Relaxed crystal structures

Y5Cu2Te2 (Cmce), relaxed in r2SCAN+rVV10:
{"group": "Cmce", "cell": {"a": 15.316, "b": 7.811, "c": 7.744}, "sites": [["Y", "4a", 0, 0, 0], ["Y", "16g", 0.1214, 0.1615, 0.3402], ["Cu", "8f", 0, 0.1288, 0.6265], ["Te", "8d", 0.206, 0, 0]]}

ZrMnSi (Pnma), relaxed in r2SCAN+rVV10:
{"group": "Pnma", "cell": {"a": 6.538, "b": 3.849, "c": 7.677}, "sites": [["Zr", "4c", 0.0227, 0.25, 0.1775], ["Mn", "4c", 0.1459, 0.25, 0.5613], ["Si", "4c", 0.2713, 0.25, 0.8743]]}

MnFeGa2 (P4/mmm), relaxed in r2SCAN+rVV10:
{"group": "P4/mmm", "cell": {"a": 3.781, "c": 3.712}, "sites": [["Mn", "1a", 0, 0, 0], ["Fe", "1c", 0.5, 0.5, 0], ["Ga", "2e", 0, 0.5, 0.5]]}

Mn2Pd6Cu (P42/mnm), relaxed in r2SCAN+rVV10:
{"group": "P4_2/mnm", "cell": {"a": 8.053, "c": 3.967}, "sites": [["Mn", "4f", 0.3189, 0.3189, 0], ["Pd", "4g", 0.3532, 0.6468, 0], ["Pd", "8i", 0.0116, 0.6727, 0], ["Cu", "2a", 0, 0, 0]]}

Fe12As5 (R32), relaxed in r2SCAN+rVV10:
{"group": "R32", "cell": {"a": 6.756, "c": 16.547}, "sites": [["Fe", "3a", 0, 0, 0], ["Fe", "6c", 0, 0, 0.3847], ["Fe", "9e", 0.7618, 0, 0.5], ["Fe", "18f", 0.0175, 0.2694, 0.7537], ["As", "6c", 0, 0, 0.1417], ["As", "9d", 0.6558, 0, 0]]}

MnFeGa2 (I4/mmm), relaxed in r2SCAN+rVV10:
{"group": "I4/mmm", "cell": {"a": 3.776, "c": 7.449}, "sites": [["Mn", "2a", 0, 0, 0], ["Fe", "2b", 0, 0, 0.5], ["Ga", "4d", 0, 0.5, 0.25]]}
